Relaxed structures from a DFT study of these cases:
- the reaction YCl* + F* + HCl(g) → YCl2* + HF(g) at a top Y atom (originally bonded to 3 O and 3 F) on fluorinated bixbyite Y2O3(111), with 3.1 F per nm²
- the reaction YCl2* + F* → Y vacancy + YFCl2(g) at a top Y atom (originally bonded to 3 O and 3 F) on fluorinated bixbyite Y2O3(111), with 3.1 F per nm²
- the reaction Y* + 3 F* → Y vacancy + YF3(g) at a top Y atom (originally bonded to 3 O and 3 F) on fluorinated bixbyite Y2O3(111), with 3.1 F per nm²
- the reaction Y* + 3 F* + 2 HCl(g) → Y vacancy + YFCl2(g) + 2 HF(g) at a top Y atom (originally bonded to 3 O and 3 F) on fluorinated bixbyite Y2O3(111), with 3.1 F per nm²
- the reaction YCl* + F* + SiCl4(g) → YCl2* + SiFCl3(g) at a top Y atom (originally bonded to 3 O and 3 F) on fluorinated bixbyite Y2O3(111), with 3.1 F per nm²
- the reaction Y* + 3 F* + 2 SiCl4(g) → Y vacancy + YFCl2(g) + 2 SiFCl3(g) at a top Y atom (originally bonded to 3 O and 3 F) on fluorinated bixbyite Y2O3(111), with 3.1 F per nm²
- a top Y atom (originally bonded to 3 O and 3 F) carrying 1 Cl (the surface has 1 F fewer) on fluorinated bixbyite Y2O3(111), with 3.1 F per nm²
- a top Y atom (originally bonded to 3 O and 3 F) carrying 2 Cl (the surface has 2 F fewer) on fluorinated bixbyite Y2O3(111), with 3.1 F per nm²

They can include metastable forms and reference structures, such as a clean host or a free molecule. Learned potentials proposed many of the starting structures, and made any amorphous part.

A slab (Cl2F10O66Y48), relaxed in r2SCAN+rVV10 with the first 43 atoms held:
126
Lattice="14.9658 0 0 -7.4829 12.9608 0 0 0 27.5" pbc="T T F"
F 4.047 0.017 6.001
F 12.923 3.493 6
F 5.474 9.456 6.006
F 0.049 6.609 6.212
F -1.782 9.61 6.212
F 1.732 9.696 6.212
O 3.622 6.319 6.573
O -3.82 6.661 6.574
O 0.197 12.935 6.573
O 10.936 0.109 6.799
O 9.258 3.16 6.781
O 2.113 3.43 6.799
O 5.593 3.358 6.781
O 7.597 6.435 6.781
O 9.4 9.412 6.8
Y -1.973 5.538 7.064
Y 3.67 8.479 7.064
Y -1.698 11.896 7.064
Y 3.773 2.04 7.223
Y 7.346 2.067 7.154
Y 11.31 2.242 7.223
Y 9.499 5.325 7.154
Y 5.602 5.561 7.154
Y 7.366 8.671 7.223
Y 0 8.637 7.348
Y 1.765 5.469 7.401
Y -3.626 8.694 7.401
Y 1.86 11.75 7.401
Y 0.272 2.369 7.498
Y -5.563 11.536 7.499
Y 5.291 12.004 7.497
O 1.866 0.789 7.745
O 13.347 1.215 7.743
O 7.237 10.947 7.746
O 5.519 0.789 8.097
O 11.52 4.381 8.097
O -0.263 4.499 8.07
O 5.409 7.783 8.095
O 3.713 10.479 8.072
O -3.451 10.934 8.072
O -1.658 7.551 8.281
O 1.77 7.746 8.28
O -0.112 10.617 8.281
O 7.58 2.314 9.296
O 5.7 5.233 9.294
O 9.169 5.406 9.296
O 11.042 1.94 9.465
O 3.647 2.425 9.461
O 7.762 8.584 9.458
O 2.036 5.151 9.619
O -4.037 8.615 9.615
O 2 12.147 9.617
O 0.246 2.137 9.72
O -5.754 11.672 9.723
O 5.504 12.103 9.72
Y 2.116 0.935 10.098
Y 13.1 1.358 10.108
Y 7.232 10.655 10.096
Y 5.63 1.336 10.188
Y 10.987 4.206 10.185
Y 5.828 7.406 10.18
Y 0.004 4.316 10.303
Y 7.484 4.318 10.335
Y -3.74 10.791 10.299
Y 3.739 10.804 10.302
Y 3.975 4.43 10.448
Y 9.14 1.223 10.453
Y 1.874 7.288 10.514
Y 9.335 7.305 10.456
Y -2.109 7.689 10.511
Y 0.235 10.938 10.51
O -0.234 6.476 10.89
O 1.989 9.519 10.89
O -1.745 9.914 10.878
O 4.02 0.016 10.997
O 12.934 3.474 10.99
O 5.477 9.454 10.973
O 7.197 0.053 11.167
O 11.313 6.207 11.17
O 3.93 6.693 11.163
O 5.796 3.228 11.364
O 9.269 3.399 11.365
O 7.386 6.328 11.367
O 1.635 1.123 12.349
O 7.589 10.974 12.341
O 13.21 0.862 12.378
O 9.529 0.85 12.545
O 0.265 4.105 12.53
O 3.47 4.279 12.541
O 9.46 7.849 12.544
O -4.038 10.644 12.509
O 3.802 11.137 12.529
O 1.624 7.463 12.831
O -1.838 7.82 12.836
O 0.209 10.641 12.829
Y -0.224 6.25 13.123
Y 2.182 9.645 13.124
Y -1.951 10.025 13.113
Y -1.805 3.191 13.203
Y 5.622 9.786 13.187
Y -3.853 12.9 13.208
Y -7.444 12.937 13.254
Y 3.648 6.412 13.397
Y -3.755 6.606 13.4
Y 0.095 12.908 13.399
Y 2.005 3.12 13.545
Y 9.337 3.077 13.516
Y 5.475 3.326 13.516
Y 7.635 6.559 13.519
Y 11.271 0.17 13.555
Y 9.185 9.708 13.56
O -2.093 5.22 13.809
O 4.005 8.537 13.808
O -1.935 12.152 13.818
O 7.352 2.184 13.889
O 9.395 5.279 13.883
O 5.705 5.496 13.884
O 3.838 1.971 14.027
O 11.32 2.335 14.023
O 7.294 8.65 14.039
F -5.651 11.966 14.377
F 1.941 5.232 14.54
F 1.988 12.01 14.54
F -3.941 8.692 14.567
Cl -0.05 2.063 15.121
Cl 5.762 11.814 15.113
